Relaxed structures from a DFT study of Re at the Σ3 (111)[1-10] symmetric tilt grain boundary in bcc Mo

They can include metastable forms and reference structures, such as a clean host or a free molecule. Learned potentials proposed many of the starting structures, and made any amorphous part.

A periodic cell (Mo119Re), relaxed in r2SCAN with the first 20 atoms held:
120
Lattice="8.9117 0 0 4.4559 7.7178 0 0 0 27.8113" pbc="T T T"
Mo 3.343 1.931 0.007
Mo 7.799 1.931 0.007
Mo 5.571 5.79 0.007
Mo 10.027 5.79 0.007
Mo 1.059 0.777 1.217
Mo 5.514 0.777 1.217
Mo 3.287 4.636 1.217
Mo 7.742 4.636 1.217
Mo 5.517 3.34 1.918
Mo 9.973 3.34 1.918
Mo 7.745 7.199 1.918
Mo 12.201 7.199 1.918
Mo 5.622 3.091 25.906
Mo 10.078 3.091 25.906
Mo 7.85 6.95 25.906
Mo 12.306 6.95 25.906
Mo 1.17 0.511 26.603
Mo 5.626 0.511 26.603
Mo 3.398 4.37 26.603
Mo 7.854 4.37 26.603
Mo 3.285 2.062 2.858
Mo 7.742 2.062 2.858
Mo 5.513 5.921 2.858
Mo 9.969 5.921 2.859
Mo 1.062 0.767 3.791
Mo 5.518 0.767 3.791
Mo 3.29 4.626 3.791
Mo 7.746 4.626 3.791
Mo 5.515 3.346 4.678
Mo 9.971 3.345 4.68
Mo 7.742 7.204 4.68
Mo 12.199 7.204 4.68
Mo 3.287 2.055 5.583
Mo 7.742 2.055 5.583
Mo 5.514 5.913 5.583
Mo 9.97 5.913 5.583
Mo 1.06 0.768 6.503
Mo 5.515 0.768 6.503
Mo 3.288 4.626 6.504
Mo 7.743 4.626 6.503
Mo 5.516 3.34 7.414
Mo 9.972 3.34 7.41
Mo 7.744 7.199 7.409
Mo 12.2 7.199 7.41
Mo 3.287 2.054 8.331
Mo 7.745 2.054 8.33
Mo 5.516 5.914 8.33
Mo 9.972 5.913 8.33
Mo 1.06 0.764 9.235
Mo 5.515 0.765 9.235
Mo 3.288 4.624 9.235
Mo 7.743 4.625 9.235
Mo 5.518 3.331 10.122
Mo 9.975 3.328 10.125
Mo 7.744 7.188 10.123
Mo 12.205 7.188 10.123
Mo 3.292 2.053 11.058
Mo 7.743 2.051 11.056
Mo 5.517 5.901 11.062
Mo 9.973 5.906 11.056
Mo 1.066 0.751 11.992
Mo 5.521 0.75 11.972
Mo 3.298 4.607 11.989
Mo 7.747 4.609 11.983
Mo 5.522 3.319 12.734
Mo 9.973 3.325 12.701
Mo 7.747 7.19 12.698
Mo 12.202 7.191 12.699
Mo 3.357 1.935 13.907
Mo 7.779 1.937 13.905
Mo 5.569 5.771 13.911
Mo 10.024 5.788 13.912
Mo 10.075 3.097 15.129
Mo 7.848 6.956 15.125
Mo 12.302 6.956 15.127
Re 5.617 3.102 15.176
Mo 1.162 0.53 15.814
Mo 5.617 0.543 15.81
Mo 3.393 4.388 15.817
Mo 7.84 4.387 15.814
Mo 3.399 1.81 16.76
Mo 7.845 1.81 16.759
Mo 5.622 5.661 16.761
Mo 10.078 5.665 16.772
Mo 5.62 3.098 17.724
Mo 10.076 3.103 17.692
Mo 7.853 6.954 17.69
Mo 12.299 6.955 17.691
Mo 1.167 0.518 18.58
Mo 5.624 0.521 18.588
Mo 3.398 4.375 18.59
Mo 7.849 4.375 18.59
Mo 3.393 1.804 19.489
Mo 7.854 1.804 19.489
Mo 5.624 5.669 19.489
Mo 10.079 5.665 19.491
Mo 5.624 3.09 20.42
Mo 10.079 3.09 20.41
Mo 7.852 6.949 20.409
Mo 12.307 6.949 20.41
Mo 1.169 0.515 21.317
Mo 5.624 0.515 21.317
Mo 3.397 4.374 21.317
Mo 7.852 4.374 21.317
Mo 3.396 1.796 22.238
Mo 7.854 1.796 22.238
Mo 5.625 5.658 22.238
Mo 10.081 5.656 22.238
Mo 5.626 3.084 23.141
Mo 10.081 3.084 23.14
Mo 7.854 6.942 23.14
Mo 12.309 6.942 23.14
Mo 1.168 0.518 24.032
Mo 5.623 0.519 24.032
Mo 3.396 4.377 24.033
Mo 7.851 4.377 24.033
Mo 3.398 1.794 24.963
Mo 7.855 1.794 24.963
Mo 5.627 5.653 24.963
Mo 10.082 5.653 24.963

A periodic cell (Mo119Re), relaxed in r2SCAN with the first 20 atoms held:
120
Lattice="8.9117 0 0 4.4559 7.7178 0 0 0 27.8113" pbc="T T T"
Mo 3.343 1.931 0.007
Mo 7.799 1.931 0.007
Mo 5.571 5.79 0.007
Mo 10.027 5.79 0.007
Mo 1.059 0.777 1.217
Mo 5.514 0.777 1.217
Mo 3.287 4.636 1.217
Mo 7.742 4.636 1.217
Mo 5.517 3.34 1.918
Mo 9.973 3.34 1.918
Mo 7.745 7.199 1.918
Mo 12.201 7.199 1.918
Mo 5.622 3.091 25.906
Mo 10.078 3.091 25.906
Mo 7.85 6.95 25.906
Mo 12.306 6.95 25.906
Mo 1.17 0.511 26.603
Mo 5.626 0.511 26.603
Mo 3.398 4.37 26.603
Mo 7.854 4.37 26.603
Mo 3.285 2.062 2.86
Mo 7.742 2.062 2.859
Mo 5.514 5.921 2.86
Mo 9.97 5.921 2.859
Mo 1.062 0.768 3.79
Mo 5.518 0.768 3.79
Mo 3.29 4.626 3.79
Mo 7.746 4.626 3.79
Mo 5.516 3.346 4.681
Mo 9.972 3.347 4.683
Mo 7.744 7.205 4.683
Mo 12.199 7.205 4.682
Mo 3.286 2.055 5.584
Mo 7.745 2.055 5.583
Mo 5.516 5.916 5.584
Mo 9.972 5.915 5.583
Mo 1.061 0.769 6.505
Mo 5.517 0.769 6.505
Mo 3.289 4.628 6.505
Mo 7.745 4.628 6.505
Mo 5.517 3.342 7.402
Mo 9.973 3.342 7.412
Mo 7.745 7.201 7.412
Mo 12.201 7.201 7.412
Mo 3.287 2.055 8.333
Mo 7.749 2.054 8.333
Mo 5.518 5.918 8.333
Mo 9.974 5.915 8.331
Mo 1.062 0.767 9.243
Mo 5.518 0.77 9.233
Mo 3.293 4.624 9.234
Mo 7.743 4.624 9.233
Mo 5.521 3.332 10.098
Mo 9.977 3.338 10.132
Mo 7.753 7.187 10.13
Mo 12.2 7.187 10.131
Mo 3.296 2.053 11.063
Mo 7.743 2.053 11.063
Mo 5.52 5.904 11.064
Mo 9.975 5.91 11.05
Mo 1.069 0.752 12.008
Mo 5.524 0.756 12.006
Mo 3.306 4.606 12.013
Mo 7.746 4.608 12.01
Re 5.524 3.325 12.645
Mo 9.977 3.329 12.696
Mo 7.75 7.187 12.692
Mo 12.205 7.187 12.694
Mo 3.355 1.937 13.918
Mo 7.785 1.935 13.915
Mo 5.569 5.765 13.921
Mo 10.025 5.784 13.913
Mo 5.614 3.104 15.087
Mo 10.075 3.094 15.123
Mo 7.842 6.953 15.12
Mo 12.305 6.951 15.123
Mo 1.16 0.53 15.831
Mo 5.616 0.534 15.831
Mo 3.388 4.388 15.85
Mo 7.842 4.387 15.842
Mo 3.397 1.807 16.764
Mo 7.842 1.808 16.761
Mo 5.62 5.662 16.767
Mo 10.075 5.666 16.767
Mo 5.619 3.095 17.701
Mo 10.073 3.095 17.701
Mo 7.846 6.957 17.698
Mo 12.302 6.958 17.7
Mo 1.166 0.518 18.588
Mo 5.622 0.517 18.588
Mo 3.394 4.376 18.588
Mo 7.85 4.375 18.588
Mo 3.393 1.804 19.492
Mo 7.851 1.805 19.492
Mo 5.622 5.665 19.492
Mo 10.078 5.664 19.492
Mo 5.622 3.089 20.409
Mo 10.078 3.089 20.413
Mo 7.85 6.948 20.412
Mo 12.306 6.947 20.413
Mo 1.167 0.514 21.319
Mo 5.623 0.515 21.318
Mo 3.396 4.373 21.319
Mo 7.851 4.373 21.319
Mo 3.397 1.796 22.239
Mo 7.851 1.797 22.239
Mo 5.624 5.654 22.239
Mo 10.08 5.655 22.239
Mo 5.625 3.083 23.145
Mo 10.081 3.083 23.143
Mo 7.853 6.942 23.143
Mo 12.309 6.942 23.143
Mo 1.167 0.518 24.031
Mo 5.623 0.518 24.032
Mo 3.395 4.377 24.032
Mo 7.851 4.377 24.032
Mo 3.398 1.794 24.965
Mo 7.854 1.794 24.965
Mo 5.626 5.653 24.964
Mo 10.082 5.653 24.964

A periodic cell (Mo119Re), relaxed in r2SCAN with the first 20 atoms held:
120
Lattice="8.9117 0 0 4.4559 7.7178 0 0 0 27.8113" pbc="T T T"
Mo 3.343 1.931 0.007
Mo 7.799 1.931 0.007
Mo 5.571 5.79 0.007
Mo 10.027 5.79 0.007
Mo 1.059 0.777 1.217
Mo 5.514 0.777 1.217
Mo 3.287 4.636 1.217
Mo 7.742 4.636 1.217
Mo 5.517 3.34 1.918
Mo 9.973 3.34 1.918
Mo 7.745 7.199 1.918
Mo 12.201 7.199 1.918
Mo 5.622 3.091 25.906
Mo 10.078 3.091 25.906
Mo 7.85 6.95 25.906
Mo 12.306 6.95 25.906
Mo 1.17 0.511 26.603
Mo 5.626 0.511 26.603
Mo 3.398 4.37 26.603
Mo 7.854 4.37 26.603
Mo 3.286 2.063 2.86
Mo 7.742 2.063 2.86
Mo 5.514 5.922 2.86
Mo 9.969 5.922 2.86
Mo 1.062 0.769 3.791
Mo 5.518 0.769 3.791
Mo 3.29 4.628 3.791
Mo 7.746 4.628 3.791
Mo 5.515 3.349 4.683
Mo 9.971 3.349 4.683
Mo 7.743 7.208 4.683
Mo 12.199 7.207 4.683
Mo 3.287 2.058 5.585
Mo 7.743 2.059 5.585
Mo 5.515 5.917 5.585
Mo 9.971 5.917 5.585
Mo 1.06 0.772 6.507
Mo 5.516 0.773 6.507
Mo 3.288 4.631 6.507
Mo 7.744 4.631 6.506
Mo 5.517 3.345 7.413
Mo 9.973 3.345 7.413
Mo 7.745 7.204 7.412
Mo 12.2 7.204 7.412
Mo 3.289 2.061 8.335
Mo 7.745 2.061 8.334
Mo 5.517 5.919 8.334
Mo 9.973 5.919 8.334
Mo 1.061 0.772 9.237
Mo 5.516 0.772 9.237
Mo 3.288 4.631 9.237
Mo 7.744 4.631 9.237
Mo 5.519 3.336 10.129
Mo 9.976 3.336 10.13
Mo 7.747 7.196 10.128
Mo 12.204 7.195 10.125
Mo 3.29 2.057 11.062
Mo 7.746 2.058 11.06
Mo 5.518 5.915 11.061
Mo 9.973 5.915 11.061
Mo 1.069 0.759 12
Mo 5.521 0.76 11.998
Mo 3.295 4.616 12.003
Mo 7.751 4.617 11.997
Mo 5.523 3.337 12.707
Mo 9.972 3.337 12.71
Mo 7.748 7.191 12.704
Mo 12.203 7.197 12.691
Mo 3.344 1.924 13.924
Mo 7.798 1.927 13.918
Mo 5.569 5.788 13.92
Mo 10.027 5.788 13.92
Mo 5.609 3.08 15.135
Mo 10.093 3.08 15.137
Mo 12.306 6.947 15.116
Mo 7.851 6.965 15.134
Mo 1.165 0.525 15.83
Mo 5.621 0.525 15.831
Mo 3.393 4.382 15.83
Mo 7.848 4.383 15.819
Re 3.398 1.798 16.774
Mo 7.853 1.8 16.765
Mo 5.627 5.658 16.765
Mo 10.079 5.658 16.765
Mo 5.622 3.092 17.698
Mo 10.08 3.092 17.698
Mo 7.851 6.953 17.697
Mo 12.307 6.95 17.693
Mo 1.175 0.514 18.581
Mo 5.622 0.514 18.582
Mo 3.399 4.365 18.581
Mo 7.855 4.37 18.594
Mo 3.398 1.8 19.485
Mo 7.854 1.803 19.487
Mo 5.628 5.659 19.487
Mo 10.08 5.659 19.487
Mo 5.624 3.084 20.411
Mo 10.084 3.083 20.412
Mo 7.854 6.947 20.411
Mo 12.31 6.944 20.404
Mo 1.171 0.512 21.316
Mo 5.626 0.512 21.316
Mo 3.398 4.37 21.315
Mo 7.854 4.37 21.317
Mo 3.399 1.794 22.242
Mo 7.855 1.793 22.236
Mo 5.627 5.653 22.236
Mo 10.083 5.653 22.236
Mo 5.627 3.081 23.141
Mo 10.083 3.081 23.141
Mo 7.855 6.94 23.141
Mo 12.311 6.94 23.141
Mo 1.168 0.516 24.032
Mo 5.625 0.516 24.032
Mo 3.397 4.376 24.031
Mo 7.853 4.375 24.032
Mo 3.399 1.793 24.962
Mo 7.855 1.793 24.962
Mo 5.627 5.652 24.963
Mo 10.083 5.652 24.963

A periodic cell (Mo119Re), relaxed in r2SCAN with the first 20 atoms held:
120
Lattice="8.9117 0 0 4.4559 7.7178 0 0 0 27.8113" pbc="T T T"
Mo 3.343 1.931 0.007
Mo 7.799 1.931 0.007
Mo 5.571 5.79 0.007
Mo 10.027 5.79 0.007
Mo 1.059 0.777 1.217
Mo 5.514 0.777 1.217
Mo 3.287 4.636 1.217
Mo 7.742 4.636 1.217
Mo 5.517 3.34 1.918
Mo 9.973 3.34 1.918
Mo 7.745 7.199 1.918
Mo 12.201 7.199 1.918
Mo 5.622 3.091 25.906
Mo 10.078 3.091 25.906
Mo 7.85 6.95 25.906
Mo 12.306 6.95 25.906
Mo 1.17 0.511 26.603
Mo 5.626 0.511 26.603
Mo 3.398 4.37 26.603
Mo 7.854 4.37 26.603
Mo 3.286 2.063 2.861
Mo 7.742 2.063 2.86
Mo 5.514 5.922 2.86
Mo 9.969 5.922 2.86
Mo 1.062 0.769 3.791
Mo 5.519 0.769 3.791
Mo 3.29 4.629 3.791
Mo 7.746 4.628 3.791
Mo 5.516 3.349 4.681
Mo 9.971 3.349 4.681
Mo 7.743 7.207 4.681
Mo 12.199 7.207 4.682
Mo 3.287 2.059 5.579
Mo 7.743 2.058 5.585
Mo 5.514 5.918 5.585
Mo 9.972 5.918 5.585
Mo 1.061 0.773 6.506
Mo 5.516 0.773 6.506
Mo 3.289 4.631 6.506
Mo 7.744 4.632 6.504
Mo 5.514 3.344 7.41
Mo 9.975 3.344 7.411
Mo 7.745 7.207 7.41
Mo 12.2 7.205 7.419
Mo 3.289 2.061 8.336
Mo 7.745 2.063 8.335
Mo 5.519 5.919 8.335
Mo 9.971 5.918 8.335
Mo 1.065 0.775 9.242
Mo 5.512 0.775 9.242
Mo 3.289 4.626 9.241
Mo 7.744 4.632 9.229
Mo 5.519 3.335 10.125
Mo 9.977 3.335 10.126
Mo 7.748 7.196 10.123
Mo 12.204 7.195 10.13
Re 3.29 2.059 11.049
Mo 7.747 2.058 11.058
Mo 5.519 5.915 11.058
Mo 9.974 5.915 11.057
Mo 1.069 0.757 11.993
Mo 5.523 0.757 11.992
Mo 3.296 4.616 11.991
Mo 7.752 4.616 12.003
Mo 5.505 3.327 12.686
Mo 9.991 3.328 12.687
Mo 7.748 7.211 12.683
Mo 12.203 7.195 12.705
Mo 3.342 1.93 13.902
Mo 7.799 1.924 13.905
Mo 5.57 5.785 13.907
Mo 10.029 5.785 13.906
Mo 5.625 3.091 15.115
Mo 10.076 3.09 15.116
Mo 7.85 6.944 15.11
Mo 12.308 6.946 15.131
Mo 1.167 0.524 15.823
Mo 5.62 0.524 15.82
Mo 3.393 4.38 15.825
Mo 7.849 4.383 15.825
Mo 3.397 1.799 16.76
Mo 7.853 1.8 16.762
Mo 5.627 5.659 16.762
Mo 10.08 5.659 16.762
Mo 5.623 3.091 17.694
Mo 10.079 3.091 17.695
Mo 7.851 6.951 17.692
Mo 12.307 6.951 17.697
Mo 1.171 0.512 18.585
Mo 5.626 0.512 18.585
Mo 3.398 4.37 18.586
Mo 7.855 4.371 18.585
Mo 3.398 1.8 19.487
Mo 7.854 1.801 19.488
Mo 5.627 5.659 19.488
Mo 10.082 5.659 19.488
Mo 5.626 3.085 20.409
Mo 10.082 3.085 20.409
Mo 7.854 6.944 20.409
Mo 12.31 6.944 20.41
Mo 1.171 0.511 21.315
Mo 5.626 0.511 21.315
Mo 3.398 4.37 21.315
Mo 7.854 4.37 21.316
Mo 3.399 1.793 22.237
Mo 7.855 1.794 22.237
Mo 5.627 5.653 22.237
Mo 10.083 5.653 22.237
Mo 5.627 3.081 23.14
Mo 10.083 3.081 23.14
Mo 7.855 6.94 23.14
Mo 12.311 6.94 23.139
Mo 1.169 0.516 24.031
Mo 5.625 0.516 24.032
Mo 3.397 4.375 24.031
Mo 7.853 4.375 24.031
Mo 3.399 1.793 24.962
Mo 7.855 1.793 24.962
Mo 5.627 5.652 24.962
Mo 10.083 5.652 24.962

A periodic cell (Mo119Re), relaxed in r2SCAN with the first 20 atoms held:
120
Lattice="8.9117 0 0 4.4559 7.7178 0 0 0 27.8113" pbc="T T T"
Mo 3.343 1.931 0.007
Mo 7.799 1.931 0.007
Mo 5.571 5.79 0.007
Mo 10.027 5.79 0.007
Mo 1.059 0.777 1.217
Mo 5.514 0.777 1.217
Mo 3.287 4.636 1.217
Mo 7.742 4.636 1.217
Mo 5.517 3.34 1.918
Mo 9.973 3.34 1.918
Mo 7.745 7.199 1.918
Mo 12.201 7.199 1.918
Mo 5.622 3.091 25.906
Mo 10.078 3.091 25.906
Mo 7.85 6.95 25.906
Mo 12.306 6.95 25.906
Mo 1.17 0.511 26.603
Mo 5.626 0.511 26.603
Mo 3.398 4.37 26.603
Mo 7.854 4.37 26.603
Mo 3.287 2.063 2.858
Mo 7.742 2.063 2.858
Mo 5.514 5.921 2.858
Mo 9.97 5.921 2.856
Mo 1.064 0.769 3.793
Mo 5.519 0.768 3.791
Mo 3.291 4.627 3.791
Mo 7.748 4.627 3.791
Mo 5.517 3.347 4.681
Mo 9.973 3.349 4.677
Mo 7.747 7.205 4.677
Mo 12.199 7.205 4.677
Mo 3.291 2.057 5.582
Mo 7.745 2.057 5.582
Mo 5.518 5.915 5.582
Mo 9.974 5.916 5.586
Mo 1.063 0.771 6.493
Mo 5.519 0.77 6.504
Mo 3.291 4.63 6.504
Mo 7.747 4.63 6.504
Mo 5.52 3.343 7.41
Mo 9.976 3.339 7.412
Mo 7.744 7.205 7.412
Mo 12.208 7.205 7.412
Mo 3.292 2.058 8.33
Mo 7.75 2.058 8.329
Mo 5.521 5.918 8.33
Mo 9.977 5.916 8.334
Mo 1.065 0.77 9.247
Mo 5.521 0.768 9.239
Mo 3.291 4.628 9.238
Mo 7.751 4.628 9.238
Mo 5.525 3.332 10.124
Mo 9.98 3.337 10.122
Mo 7.757 7.19 10.119
Mo 12.204 7.191 10.119
Mo 3.303 2.058 11.054
Mo 7.743 2.058 11.055
Mo 5.523 5.902 11.051
Mo 9.98 5.911 11.077
Re 1.073 0.75 11.925
Mo 5.529 0.749 12.006
Mo 3.295 4.615 11.999
Mo 7.762 4.615 12.001
Mo 5.525 3.332 12.697
Mo 9.982 3.297 12.695
Mo 7.725 7.203 12.69
Mo 12.239 7.203 12.691
Mo 3.322 1.921 13.902
Mo 7.829 1.917 13.902
Mo 5.572 5.807 13.9
Mo 10.031 5.783 13.931
Mo 5.624 3.094 15.123
Mo 10.079 3.118 15.131
Mo 7.865 6.949 15.117
Mo 12.291 6.948 15.121
Mo 1.166 0.531 15.814
Mo 5.622 0.533 15.83
Mo 3.4 4.386 15.83
Mo 7.845 4.387 15.829
Mo 3.397 1.806 16.759
Mo 7.856 1.805 16.76
Mo 5.626 5.667 16.757
Mo 10.081 5.667 16.774
Mo 5.624 3.096 17.699
Mo 10.08 3.096 17.699
Mo 7.851 6.956 17.695
Mo 12.309 6.956 17.697
Mo 1.172 0.516 18.583
Mo 5.627 0.519 18.587
Mo 3.402 4.375 18.587
Mo 7.853 4.375 18.588
Mo 3.399 1.804 19.489
Mo 7.856 1.804 19.489
Mo 5.627 5.664 19.489
Mo 10.083 5.664 19.49
Mo 5.627 3.088 20.412
Mo 10.083 3.088 20.411
Mo 7.855 6.947 20.41
Mo 12.311 6.947 20.41
Mo 1.171 0.514 21.316
Mo 5.627 0.514 21.317
Mo 3.399 4.373 21.316
Mo 7.855 4.373 21.317
Mo 3.399 1.796 22.237
Mo 7.856 1.796 22.237
Mo 5.628 5.655 22.237
Mo 10.083 5.655 22.238
Mo 5.628 3.083 23.141
Mo 10.084 3.083 23.14
Mo 7.856 6.942 23.14
Mo 12.311 6.941 23.14
Mo 1.169 0.518 24.031
Mo 5.625 0.518 24.032
Mo 3.397 4.376 24.031
Mo 7.853 4.377 24.032
Mo 3.399 1.794 24.963
Mo 7.855 1.794 24.963
Mo 5.627 5.653 24.963
Mo 10.083 5.653 24.963

A periodic cell (Mo119Re), relaxed in r2SCAN with the first 20 atoms held:
120
Lattice="8.9117 0 0 4.4559 7.7178 0 0 0 27.8113" pbc="T T T"
Mo 3.343 1.931 0.007
Mo 7.799 1.931 0.007
Mo 5.571 5.79 0.007
Mo 10.027 5.79 0.007
Mo 1.059 0.777 1.217
Mo 5.514 0.777 1.217
Mo 3.287 4.636 1.217
Mo 7.742 4.636 1.217
Mo 5.517 3.34 1.918
Mo 9.973 3.34 1.918
Mo 7.745 7.199 1.918
Mo 12.201 7.199 1.918
Mo 5.622 3.091 25.906
Mo 10.078 3.091 25.906
Mo 7.85 6.95 25.906
Mo 12.306 6.95 25.906
Mo 1.17 0.511 26.603
Mo 5.626 0.511 26.603
Mo 3.398 4.37 26.603
Mo 7.854 4.37 26.603
Mo 3.286 2.062 2.86
Mo 7.742 2.062 2.859
Mo 5.514 5.922 2.86
Mo 9.97 5.921 2.859
Mo 1.063 0.768 3.791
Mo 5.519 0.768 3.791
Mo 3.29 4.627 3.791
Mo 7.746 4.627 3.791
Mo 5.516 3.347 4.681
Mo 9.972 3.347 4.682
Mo 7.744 7.205 4.682
Mo 12.2 7.206 4.682
Mo 3.288 2.056 5.584
Mo 7.744 2.056 5.584
Mo 5.516 5.915 5.584
Mo 9.972 5.915 5.583
Mo 1.061 0.77 6.505
Mo 5.517 0.77 6.505
Mo 3.289 4.628 6.505
Mo 7.745 4.628 6.505
Mo 5.518 3.342 7.41
Mo 9.974 3.342 7.412
Mo 7.746 7.201 7.411
Mo 12.202 7.201 7.412
Mo 3.29 2.057 8.333
Mo 7.747 2.057 8.332
Mo 5.518 5.916 8.332
Mo 9.974 5.915 8.332
Mo 1.062 0.768 9.24
Mo 5.519 0.769 9.235
Mo 3.293 4.625 9.235
Mo 7.745 4.625 9.236
Mo 5.522 3.332 10.123
Mo 9.977 3.33 10.128
Mo 7.749 7.191 10.124
Mo 12.206 7.191 10.125
Mo 9.977 5.908 11.05
Mo 3.292 2.05 11.063
Mo 7.75 2.05 11.065
Mo 5.52 5.912 11.062
Mo 1.07 0.752 12.009
Mo 5.526 0.759 11.993
Mo 3.301 4.61 11.993
Mo 7.749 4.609 11.994
Mo 5.522 3.33 12.697
Mo 9.98 3.342 12.705
Mo 7.768 7.178 12.692
Mo 12.191 7.178 12.698
Mo 3.325 1.91 13.924
Mo 7.815 1.914 13.924
Mo 5.573 5.816 13.924
Mo 10.026 5.788 13.895
Mo 5.62 3.094 15.123
Mo 10.074 3.065 15.132
Mo 7.819 6.974 15.127
Mo 12.33 6.974 15.13
Mo 5.617 0.524 15.824
Mo 3.386 4.391 15.818
Mo 7.851 4.392 15.82
Re 1.16 0.533 15.896
Mo 10.078 5.666 16.747
Mo 3.402 1.81 16.769
Mo 7.842 1.81 16.771
Mo 5.623 5.656 16.767
Mo 5.62 3.098 17.698
Mo 10.077 3.103 17.703
Mo 7.851 6.954 17.701
Mo 12.301 6.953 17.702
Mo 1.169 0.516 18.575
Mo 5.624 0.515 18.585
Mo 3.396 4.376 18.584
Mo 7.853 4.377 18.584
Mo 3.395 1.804 19.492
Mo 7.853 1.804 19.492
Mo 5.624 5.666 19.492
Mo 10.08 5.665 19.488
Mo 5.624 3.089 20.412
Mo 10.08 3.085 20.41
Mo 7.848 6.95 20.41
Mo 12.312 6.95 20.41
Mo 1.169 0.515 21.329
Mo 5.625 0.514 21.318
Mo 3.396 4.373 21.318
Mo 7.853 4.373 21.318
Mo 3.398 1.797 22.239
Mo 7.853 1.797 22.239
Mo 5.626 5.654 22.239
Mo 10.081 5.655 22.235
Mo 5.626 3.083 23.142
Mo 10.082 3.085 23.145
Mo 7.856 6.941 23.146
Mo 12.308 6.941 23.146
Mo 1.168 0.518 24.03
Mo 5.624 0.517 24.032
Mo 3.396 4.377 24.032
Mo 7.852 4.377 24.032
Mo 3.399 1.794 24.965
Mo 7.854 1.794 24.965
Mo 5.627 5.653 24.965
Mo 10.083 5.653 24.967

A periodic cell (Mo119Re), relaxed in r2SCAN with the first 20 atoms held:
120
Lattice="8.9117 0 0 4.4559 7.7178 0 0 0 27.8113" pbc="T T T"
Mo 3.343 1.931 0.007
Mo 7.799 1.931 0.007
Mo 5.571 5.79 0.007
Mo 10.027 5.79 0.007
Mo 1.059 0.777 1.217
Mo 5.514 0.777 1.217
Mo 3.287 4.636 1.217
Mo 7.742 4.636 1.217
Mo 5.517 3.34 1.918
Mo 9.973 3.34 1.918
Mo 7.745 7.199 1.918
Mo 12.201 7.199 1.918
Mo 5.622 3.091 25.906
Mo 10.078 3.091 25.906
Mo 7.85 6.95 25.906
Mo 12.306 6.95 25.906
Mo 1.17 0.511 26.603
Mo 5.626 0.511 26.603
Mo 3.398 4.37 26.603
Mo 7.854 4.37 26.603
Mo 3.285 2.064 2.86
Mo 7.741 2.064 2.86
Mo 5.513 5.923 2.86
Mo 9.969 5.923 2.86
Mo 1.062 0.771 3.792
Mo 5.518 0.771 3.792
Mo 3.29 4.629 3.792
Mo 7.746 4.629 3.792
Mo 5.515 3.351 4.683
Mo 9.971 3.35 4.683
Mo 7.743 7.209 4.683
Mo 12.199 7.209 4.683
Mo 3.287 2.061 5.587
Mo 7.743 2.061 5.586
Mo 5.514 5.92 5.587
Mo 9.971 5.92 5.586
Mo 1.059 0.775 6.507
Mo 5.516 0.775 6.507
Mo 3.288 4.635 6.507
Mo 7.743 4.635 6.507
Mo 5.516 3.349 7.414
Mo 9.972 3.349 7.414
Mo 7.744 7.207 7.415
Mo 12.2 7.208 7.416
Mo 3.288 2.064 8.331
Mo 7.744 2.064 8.336
Mo 5.516 5.924 8.335
Mo 9.972 5.924 8.336
Mo 1.061 0.778 9.241
Mo 5.514 0.777 9.242
Mo 3.288 4.633 9.24
Mo 7.743 4.635 9.239
Mo 5.518 3.341 10.129
Mo 9.975 3.34 10.128
Mo 7.746 7.199 10.129
Mo 12.203 7.199 10.131
Mo 3.289 2.062 11.067
Mo 7.745 2.065 11.068
Mo 5.519 5.919 11.066
Mo 9.97 5.919 11.066
Mo 1.069 0.763 12.007
Mo 5.521 0.763 12.005
Mo 3.295 4.62 12.007
Mo 7.751 4.622 12.002
Mo 5.505 3.333 12.698
Mo 9.988 3.334 12.697
Mo 7.747 7.213 12.7
Mo 12.202 7.201 12.699
Re 3.346 1.929 13.913
Mo 7.8 1.935 13.914
Mo 5.579 5.782 13.912
Mo 10.021 5.782 13.913
Mo 5.613 3.076 15.121
Mo 10.095 3.077 15.12
Mo 12.311 6.942 15.121
Mo 7.855 6.96 15.123
Mo 1.17 0.522 15.816
Mo 5.623 0.522 15.815
Mo 3.396 4.378 15.818
Mo 7.853 4.38 15.82
Mo 3.401 1.796 16.756
Mo 7.857 1.799 16.756
Mo 5.632 5.653 16.755
Mo 10.082 5.653 16.756
Mo 5.626 3.088 17.694
Mo 10.082 3.088 17.693
Mo 7.854 6.948 17.694
Mo 12.31 6.947 17.691
Mo 1.176 0.509 18.582
Mo 5.628 0.509 18.582
Mo 3.402 4.366 18.581
Mo 7.858 4.367 18.584
Mo 3.401 1.798 19.491
Mo 7.857 1.797 19.486
Mo 5.629 5.657 19.485
Mo 10.085 5.656 19.486
Mo 5.628 3.083 20.407
Mo 10.084 3.082 20.407
Mo 7.856 6.941 20.408
Mo 12.312 6.941 20.406
Mo 1.172 0.508 21.315
Mo 5.629 0.508 21.315
Mo 3.401 4.368 21.315
Mo 7.856 4.368 21.314
Mo 3.401 1.792 22.234
Mo 7.857 1.792 22.235
Mo 5.629 5.651 22.235
Mo 10.085 5.651 22.235
Mo 5.628 3.079 23.139
Mo 10.084 3.079 23.139
Mo 7.856 6.938 23.139
Mo 12.312 6.938 23.14
Mo 1.17 0.515 24.03
Mo 5.626 0.515 24.03
Mo 3.398 4.374 24.03
Mo 7.854 4.374 24.031
Mo 3.4 1.793 24.962
Mo 7.856 1.793 24.962
Mo 5.628 5.651 24.962
Mo 10.084 5.651 24.962
